Relaxed crystal structures

CaInF3 (R3m), relaxed in r2SCAN:
{"group": "R3m", "cell": {"a": 6.429, "c": 7.362}, "sites": [["Ca", "3a", 0, 0, 0], ["In", "3a", 0, 0, 0.4591], ["F", "9b", 0.188, 0.812, 0.8898]]}

CaInF3 (R-3c), relaxed in r2SCAN:
{"group": "R-3c", "cell": {"a": 6.26, "c": 15.272}, "sites": [["In", "6a", 0, 0, 0.25], ["Ca", "6b", 0, 0, 0], ["F", "18e", 0.4318, 0, 0.25]]}

Ca3As2F4 (Pmm2), relaxed in r2SCAN:
{"group": "Pmm2", "cell": {"a": 3.922, "b": 9.924, "c": 3.949}, "sites": [["Ca", "2g", 0, 0.2349, 0], ["Ca", "1d", 0.5, 0.5, 0.4986], ["F", "2h", 0.5, 0.3655, -0.0021], ["F", "2g", 0, 0.3647, 0.4994], ["As", "1c", 0.5, 0, 0.0859], ["As", "1a", 0, 0, 0.4994]]}

Ca3As2F4 (Pmm2), relaxed in r2SCAN:
{"group": "Pmm2", "cell": {"a": 5.56, "b": 9.932, "c": 5.56}, "sites": [["Ca", "2g", 0, 0.2359, 0], ["Ca", "2h", 0.5, 0.234, 0.4996], ["Ca", "1d", 0.5, 0.5, 0.0005], ["Ca", "1b", 0, 0.5, 0.5006], ["F", "4i", 0.2498, 0.3651, 0.2507], ["F", "4i", 0.2506, 0.3651, 0.7503], ["As", "2e", 0.2244, 0, 0.7289], ["As", "2e", 0.2763, 0, 0.2178]]}

Ca3P2F4 (Pmm2), relaxed in r2SCAN:
{"group": "Pmm2", "cell": {"a": 5.464, "b": 9.804, "c": 5.518}, "sites": [["Ca", "1a", 0, 0, 0], ["Ca", "1c", 0.5, 0, 0.4978], ["Ca", "2g", 0, 0.2642, 0.4995], ["Ca", "2h", 0.5, 0.279, 0.9942], ["P", "2f", 0.2087, 0.5, 0.2517], ["P", "2f", 0.2949, 0.5, 0.6574], ["F", "4i", 0.2509, 0.1373, 0.7509], ["F", "4i", 0.2523, 0.1379, 0.2469]]}

Ca3P2F4 (C2221), relaxed in r2SCAN:
{"group": "C222_1", "cell": {"a": 5.471, "b": 20.01, "c": 5.526}, "sites": [["P", "4a", 0.2407, 0, 0], ["P", "4b", 0, 0.0541, 0.25], ["Ca", "4b", 0, 0.8835, 0.25], ["Ca", "4b", 0, 0.6185, 0.25], ["Ca", "4b", 0, 0.2463, 0.25], ["F", "8c", 0.2536, 0.182, -0.0032], ["F", "8c", 0.259, 0.184, 0.5101]]}

TlCaF3 (R3c), relaxed in HSEsol:
{"group": "R3c", "cell": {"a": 6.247, "c": 15.285}, "sites": [["Tl", "6a", 0, 0, 0], ["Ca", "6a", 0, 0, 0.2356], ["F", "18b", 0.4589, 0.014, 0.9774]]}

Ca2AsF3 (P2221), relaxed in r2SCAN:
{"group": "P222_1", "cell": {"a": 5.495, "b": 13.004, "c": 5.553}, "sites": [["As", "2a", 0.284, 0, 0], ["As", "2c", 0, 0.0922, 0.25], ["Ca", "2c", 0, 0.8125, 0.25], ["Ca", "2d", 0.5, 0.1973, 0.25], ["Ca", "2c", 0, 0.3938, 0.25], ["Ca", "2d", 0.5, 0.6015, 0.25], ["F", "4e", 0.2509, 0.2921, 0.9974], ["F", "4e", 0.258, 0.2944, 0.5091], ["F", "2b", 0.2498, 0.5, 0], ["F", "2b", 0.7531, 0.5, 0]]}

Ca3S2F4 (Pmc21), relaxed in r2SCAN:
{"group": "Pmc2_1", "cell": {"a": 9.235, "b": 3.998, "c": 8.016}, "sites": [["S", "2a", 0, 0.4461, 0.04], ["S", "2a", 0, 0.1396, 0.2602], ["Ca", "4c", 0.2172, -0.0282, 0.0158], ["Ca", "2b", 0.5, 0.497, 0.2654], ["F", "4c", 0.3566, 0.4884, 0.0154], ["F", "4c", 0.3557, -0.0055, 0.2655]]}

Ca10Se3F16 (Pmm2), relaxed in r2SCAN:
{"group": "Pmm2", "cell": {"a": 8.019, "b": 14.568, "c": 3.858}, "sites": [["Ca", "2e", 0.2525, 0, 0.505], ["Ca", "2g", 0, 0.1814, 0.0036], ["Ca", "2h", 0.5, 0.1884, 0.007], ["Ca", "4i", 0.238, 0.3645, 0.5103], ["Se", "1b", 0, 0.5, 0.7941], ["Se", "2f", 0.3496, 0.5, 0.0148], ["F", "2g", 0, 0.2743, 0.5002], ["F", "2h", 0.5, 0.2854, 0.5085], ["F", "4i", 0.246, 0.2733, 0.0073], ["F", "2g", 0, 0.0902, 0.5043], ["F", "2h", 0.5, 0.0945, 0.5058], ["F", "4i", 0.2516, 0.0924, 0.0049]]}

Ca12Se3F20 (C2/m), relaxed in r2SCAN:
{"group": "C2/m", "cell": {"a": 34.616, "b": 3.819, "c": 8.046, "beta": 96.64}, "sites": [["Ca", "4i", 0.1304, 0, 0.5659], ["Ca", "4i", 0.134, 0, 0.0671], ["Ca", "4i", 0.2892, 0, 0.146], ["Ca", "4i", 0.2891, 0, 0.6431], ["Ca", "4i", 0.444, 0, 0.2058], ["Ca", "4i", 0.4438, 0, 0.7366], ["Se", "2a", 0, 0, 0], ["Se", "4i", 0, 0, 0.3496], ["F", "4i", 0.0953, 0, 0.803], ["F", "4i", 0.0956, 0, 0.2935], ["F", "4i", 0.1723, 0, 0.3369], ["F", "4i", 0.1718, 0, 0.8352], ["F", "4i", 0.2507, 0, 0.8748], ["F", "4i", 0.2516, 0, 0.3763], ["F", "4i", 0.3274, 0, 0.9135], ["F", "4i", 0.3303, 0, 0.4153], ["F", "4i", 0.4059, 0, 0.9525], ["F", "4i", 0.4114, 0, 0.4552]]}
